Relaxed point defects in TiAl2O5 (C2/c)

Each is one defect in a periodic cell, named by the atoms that it adds and removes. Nearby atoms may have rearranged, and its site needn't be the most stable one. Unless it was free, the lattice is the bulk crystal's, which may come from another functional.

One interstitial He atom (Al20HeO50Ti10), relaxed in r2SCAN with the lattice free:
81
Lattice="-4.7855 7.3685 0.0377 7.1067 0.002 6.3728 21.4551 2.4529 6.2763" pbc="T T T"
O 1.451 0.779 1.02
Al 0.73 2.421 1.392
O 4.179 1.444 1.587
O -0.62 3.896 1.616
Al 2.84 4.893 1.844
Al -1.945 7.344 1.855
O 6.909 0.791 2.163
O 2.127 3.238 2.174
O 4.491 4.161 2.846
O -0.322 6.635 2.891
Ti 3.559 2.472 3.214
Ti 8.334 4.923 3.176
Ti 3.561 7.387 3.216
O 7.422 3.227 3.522
O 7.419 8.142 3.524
O 2.645 5.686 3.58
O 9.835 4.113 4.085
O 5.01 1.7 4.213
O 5.009 6.606 4.208
Al 9.065 2.503 4.543
Al 4.274 4.968 4.594
Al 9.06 7.422 4.552
O 12.525 3.48 4.733
O 7.736 1.016 4.769
O 7.719 5.937 4.768
Al 15.967 2.502 4.929
Al 11.218 4.95 4.916
Al 6.412 2.514 5
Al 6.407 7.418 4.989
O 10.462 1.694 5.335
O 15.242 4.144 5.305
O 10.486 6.612 5.299
O 5.667 4.153 5.382
He 9.273 4.933 5.852
O 8.014 3.204 6.011
O 17.611 3.224 5.961
O 12.835 5.686 5.982
O 8.043 8.126 6.034
O 3.262 5.683 6.066
Ti 21.46 2.458 6.29
Ti 16.67 4.914 6.336
Ti 11.902 2.461 6.354
Ti 7.059 4.934 6.441
Ti 11.89 7.361 6.369
O 20.526 4.139 6.643
O 15.754 1.691 6.671
O 11.014 4.15 6.724
O 6.162 6.611 6.74
O 15.748 6.608 6.675
O 18.119 5.69 7.333
O 13.35 3.228 7.361
O 13.339 8.145 7.365
O 8.488 5.706 7.526
Al 17.402 2.42 7.706
Al 12.611 4.865 7.735
Al 17.396 7.333 7.714
Al 7.822 7.361 7.812
O 16.059 3.896 7.913
O 16.067 8.811 7.929
O 11.265 6.357 7.956
Al 14.747 2.426 8.14
Al 19.522 4.878 8.105
Al 14.736 7.332 8.146
O 18.802 3.232 8.483
O 14.007 5.687 8.516
O 18.79 8.147 8.502
O 21.174 4.155 9.141
O 16.385 1.696 9.17
O 16.373 6.614 9.174
Ti 20.239 2.468 9.499
Ti 20.221 7.395 9.541
O 24.079 3.241 9.835
O 19.32 5.681 9.85
O 21.679 1.694 10.513
O 21.682 6.607 10.509
Al 25.735 2.514 10.878
Al 20.966 4.961 10.887
O 24.401 5.933 11.083
O 19.621 8.397 11.12
Al 23.075 7.414 11.307
O 22.345 9.056 11.683
